Relaxed crystal structures

Cs3Sb2Te3 (R3), relaxed in r2SCAN+rVV10:
{"group": "R3", "cell": {"a": 18.466, "c": 7.676}, "sites": [["Sb", "3a", 0, 0, 0], ["Sb", "9b", 0.0941, 0.1278, 0.2486], ["Te", "9b", 0.2301, 0.1969, 1.0209], ["Te", "9b", 0.0314, 0.235, 0.3047], ["Cs", "9b", 0.2724, 0.1941, 0.541], ["Cs", "9b", 0.0617, 0.2451, 0.808]]}

Cs3Sb2Te3 (P-1), no spin, relaxed in r2SCAN+rVV10:
{"group": "P-1", "cell": {"a": 8.241, "b": 10.66, "c": 10.536, "alpha": 116.16, "beta": 93.28, "gamma": 111.98}, "sites": [["Sb", "2i", 0.0621, 0.0758, 0.1613], ["Sb", "2i", 0.0881, 0.8031, 0.1452], ["Te", "2i", 0.4358, 0.2234, 0.2249], ["Te", "2i", 0.7393, 0.5661, 0.0184], ["Te", "2i", 0.1703, 0.8596, 0.4283], ["Cs", "2i", -0.0607, 0.4283, 0.2463], ["Cs", "2i", 0.3873, 0.3132, 0.6088], ["Cs", "2i", 0.4245, 0.1096, 0.8293]]}

K3Sb2Te3 (R3), relaxed in r2SCAN+rVV10:
{"group": "R3", "cell": {"a": 18.847, "c": 6.532}, "sites": [["Sb", "3a", 0, 0, 0], ["Sb", "9b", 0.0921, 0.1298, 0.2835], ["Te", "9b", 0.2301, 0.2198, 0.0445], ["Te", "9b", 0.0231, 0.2307, 0.2937], ["K", "9b", 0.2702, 0.1695, 0.5615], ["K", "9b", 0.1015, 0.2769, 0.7885]]}

Cs3Sb2Te3 (R3), relaxed in r2SCAN+rVV10:
{"group": "R3", "cell": {"a": 10.409, "c": 24.866}, "sites": [["Sb", "3a", 0, 0, 0], ["Sb", "9b", 0.7159, 0.8537, 0.047], ["Te", "9b", 0.6256, 0.6396, 0.9667], ["Te", "9b", 0.6996, 0.6983, 0.1401], ["Cs", "9b", 0.9662, 0.6822, 0.8886], ["Cs", "3a", 0, 0, 0.22], ["Cs", "3a", 0, 0, 0.4112], ["Cs", "3a", 0, 0, 0.7207]]}

Na3Sb2Te3 (R3), no spin, relaxed in r2SCAN+rVV10:
{"group": "R3", "cell": {"a": 9.248, "c": 22.087}, "sites": [["Sb", "3a", 0, 0, 0], ["Sb", "9b", 0.7109, 0.7794, 0.0719], ["Te", "9b", 0.5235, 0.5125, 0.9885], ["Te", "9b", 0.8482, 0.6618, 0.1564], ["Na", "9b", 0.8187, 0.6745, 0.9019], ["Na", "3a", 0, 0, 0.2328], ["Na", "3a", 0, 0, 0.3819], ["Na", "3a", 0, 0, 0.7394]]}
